Relaxed structures: R-3m RbDyS2(0001) on I222 Ag2BaSnS4(010)

4 cells of RbDyS2(0001) on 1 of Ag2BaSnS4(010), with [1-100] along [100]; the film is strained by +0.1% and −2.2% in the plane and +0.7% along its normal. The learned potential PET-MAD placed the film on the substrate, for up to three pairs of terminations. DFT then relaxed up to 6 Å on each side of the interface, with the rest of the substrate held and the rest of the film rigid, and the same atoms of each slab alone.

The interface (14 Ag, 7 Ba, 12 Dy, 12 Rb, 52 S and 7 Sn atoms), relaxed in r2SCAN+rVV10:
104
Lattice="6.8451 0 0 0 8.0893 0 0 0 64" pbc="T T F"
S 4.74 2.489 7.435
S 2.104 5.597 7.433
Sn 3.424 4.047 8.688
Ag 6.712 2.587 8.842
Ag 0.138 5.498 8.847
Ba 3.425 8.087 8.966
S 1.956 2.684 10.098
S 4.891 5.408 10.096
S 5.436 1.387 11.094
S 1.408 6.705 11.094
Ag 3.396 1.523 12.444
Ba 0 4.046 12.418
Ag 3.451 6.562 12.442
Sn 6.844 0.002 12.463
S 1.39 1.379 13.851
S 5.455 6.71 13.851
S 4.813 2.666 14.643
S 2.032 5.423 14.643
Ba 3.423 0 16.035
Ag 0 2.521 16.035
Sn 3.423 4.045 16.035
Ag 0 5.568 16.035
S 2.032 2.666 17.426
S 4.813 5.423 17.426
S 5.455 1.379 18.218
S 1.39 6.71 18.218
Sn 0 0 19.61
Ag 3.423 1.523 19.61
Ba 0 4.045 19.61
Ag 3.423 6.566 19.61
S 1.39 1.379 21.001
S 5.455 6.71 21.001
S 4.813 2.666 21.794
S 2.032 5.423 21.794
Ba 3.423 0 23.185
Ag 0 2.521 23.185
Sn 3.423 4.045 23.185
Ag 0 5.568 23.185
S 2.032 2.666 24.576
S 4.813 5.423 24.576
S 5.455 1.379 25.369
S 1.39 6.71 25.369
Ag 3.431 1.513 26.738
Ag 3.416 6.575 26.736
Ba 6.843 4.043 26.791
Sn 6.843 8.087 26.772
S 1.42 1.402 28.129
S 5.424 6.684 28.133
S 4.907 2.681 29.182
S 1.94 5.394 29.179
Ba 3.413 8.084 30.236
Ag 0.165 2.56 30.383
Ag 6.691 5.498 30.393
Sn 3.416 4.033 30.602
S 2.092 2.44 31.848
S 4.755 5.631 31.839
Rb 6.595 3.68 34.117
Rb 6.624 7.696 34.136
S 0.884 1.631 36.229
S 4.311 3.652 36.249
S 0.888 5.682 36.229
S 4.314 7.702 36.229
Dy 5.421 1.635 37.713
Dy 2.033 3.654 37.691
Dy 5.42 5.675 37.712
Dy 2.031 7.702 37.697
S 3.132 1.631 39.21
S 6.577 3.655 39.208
S 3.132 5.679 39.207
S 6.574 7.698 39.208
Rb 0.834 1.631 41.541
Rb 4.257 3.653 41.541
Rb 0.834 5.676 41.541
Rb 4.257 7.698 41.541
S 5.404 1.631 43.884
S 1.981 3.654 43.884
S 5.404 5.676 43.884
S 1.981 7.698 43.884
Dy 3.117 1.631 45.374
Dy 6.54 3.654 45.374
Dy 3.117 5.676 45.374
Dy 6.54 7.698 45.374
S 0.829 1.631 46.864
S 4.252 3.653 46.864
S 0.829 5.676 46.864
S 4.252 7.698 46.864
Rb 5.398 1.631 49.206
Rb 1.975 3.653 49.206
Rb 5.398 5.676 49.206
Rb 1.975 7.698 49.206
S 3.106 1.631 51.526
S 6.503 3.654 51.528
S 3.106 5.676 51.526
S 6.503 7.698 51.528
Dy 0.818 1.628 53.02
Dy 4.206 3.649 53.042
Dy 0.818 5.673 53.02
Dy 4.206 7.693 53.042
S 5.355 1.63 54.525
S 1.932 3.653 54.512
S 5.355 5.674 54.525
S 1.932 7.698 54.512
Rb 6.487 3.65 56.589
Rb 6.487 7.694 56.589

The strained slab of R-3m RbDyS2(0001) alone (12 Dy, 12 Rb and 24 S atoms), relaxed in r2SCAN+rVV10:
48
Lattice="6.8451 0 0 0 8.0893 0 0 0 35.84" pbc="T T F"
Rb 6.596 3.649 6.754
Rb 6.605 7.695 6.754
S 0.89 1.628 8.76
S 4.304 3.65 8.77
S 0.889 5.671 8.759
S 4.305 7.694 8.768
Dy 2.035 3.65 10.248
Dy 2.036 7.694 10.247
Dy 5.417 1.627 10.262
Dy 5.417 5.672 10.262
S 3.132 1.627 11.746
S 6.576 3.65 11.741
S 3.132 5.673 11.746
S 6.577 7.694 11.741
Rb 0.836 1.628 14.085
Rb 4.258 3.65 14.085
Rb 0.836 5.672 14.085
Rb 4.258 7.695 14.085
S 5.405 1.628 16.429
S 1.983 3.65 16.429
S 5.405 5.673 16.429
S 1.983 7.695 16.429
Dy 3.119 1.628 17.919
Dy 6.541 3.65 17.919
Dy 3.119 5.673 17.919
Dy 6.541 7.695 17.919
S 0.831 1.627 19.409
S 4.253 3.65 19.409
S 0.831 5.672 19.409
S 4.253 7.694 19.409
Rb 5.399 1.628 21.751
Rb 1.977 3.65 21.751
Rb 5.399 5.672 21.751
Rb 1.977 7.695 21.751
S 3.107 1.628 24.07
S 6.504 3.65 24.073
S 3.107 5.673 24.07
S 6.504 7.695 24.073
Dy 0.819 1.625 25.564
Dy 4.208 3.645 25.587
Dy 0.819 5.67 25.564
Dy 4.208 7.69 25.587
S 5.356 1.626 27.07
S 1.934 3.65 27.056
S 5.356 5.671 27.07
S 1.934 7.695 27.056
Rb 6.489 3.646 29.133
Rb 6.489 7.691 29.133
